Relaxed structures: AgAlSnTe4

In AgAlSnTe4, every Te atom was replaced by S or Se. Each began in the structure of AgAlSnTe4, and the atoms and the lattice relaxed within its symmetry.

AgAlSnTe4 (I-4), relaxed in r2SCAN+rVV10 (our DFT code):
{"group": "I-4", "cell": {"a": 6.249, "c": 11.822}, "sites": [["Ag", "2a", 0, 0, 0], ["Al", "2d", 0, 0.5, 0.75], ["Sn", "2b", 0, 0, 0.5], ["Te", "8g", 0.2381, 0.2609, 0.3577]]}

AgAlSnTe4 (I-4), relaxed in LDA (CP2K):
{"group": "I-4", "cell": {"a": 6.129, "c": 11.735}, "sites": [["Ag", "2a", 0, 0, 0], ["Al", "2d", 0, 0.5, 0.75], ["Sn", "2b", 0, 0, 0.5], ["Te", "8g", 0.2318, 0.7338, 0.1438]]}

AgAlSnS4 (I-4), relaxed in PBEsol (our DFT code):
{"group": "I-4", "cell": {"a": 5.656, "c": 10.149}, "sites": [["Ag", "2a", 0, 0, 0], ["Al", "2d", 0, 0.5, 0.75], ["S", "8g", 0.2409, 0.754, 0.6416], ["Sn", "2b", 0, 0, 0.5]]}

AgAlSnS4 (I-4), relaxed in BEEF-vdW (VASP):
{"group": "I-4", "cell": {"a": 5.881, "c": 10.224}, "sites": [["Ag", "2a", 0, 0, 0], ["Al", "2d", 0, 0.5, 0.75], ["S", "8g", 0.2257, 0.7504, 0.6406], ["Sn", "2b", 0, 0, 0.5]]}

AgAlSnS4 (I-4), relaxed in r2SCAN+rVV10 (our DFT code):
{"group": "I-4", "cell": {"a": 5.721, "c": 10.08}, "sites": [["Ag", "2a", 0, 0, 0], ["Al", "2d", 0, 0.5, 0.75], ["S", "8g", 0.2342, 0.7539, 0.6415], ["Sn", "2b", 0, 0, 0.5]]}

AgAlSnS4 (I-4), relaxed in LDA (CP2K):
{"group": "I-4", "cell": {"a": 5.538, "c": 10.107}, "sites": [["Ag", "2a", 0, 0, 0], ["Al", "2d", 0, 0.5, 0.75], ["S", "8g", 0.2407, 0.2455, 0.3565], ["Sn", "2b", 0, 0, 0.5]]}

AgAlSnSe4 (I-4), relaxed in r2SCAN (our DFT code):
{"group": "I-4", "cell": {"a": 5.982, "c": 10.739}, "sites": [["Ag", "2a", 0, 0, 0], ["Al", "2d", 0, 0.5, 0.75], ["Se", "8g", 0.2413, 0.7565, 0.6422], ["Sn", "2b", 0, 0, 0.5]]}

AgAlSnSe4 (I-4), relaxed in BEEF-vdW (VASP):
{"group": "I-4", "cell": {"a": 6.094, "c": 10.888}, "sites": [["Ag", "2a", 0, 0, 0], ["Al", "2d", 0, 0.5, 0.75], ["Se", "8g", 0.2397, 0.7565, 0.6436], ["Sn", "2b", 0, 0, 0.5]]}

AgAlSnSe4 (I-4), relaxed in LDA (CP2K):
{"group": "I-4", "cell": {"a": 5.752, "c": 10.712}, "sites": [["Ag", "2a", 0, 0, 0], ["Al", "2d", 0, 0.5, 0.75], ["Se", "8g", 0.2352, 0.2566, 0.3548], ["Sn", "2b", 0, 0, 0.5]]}
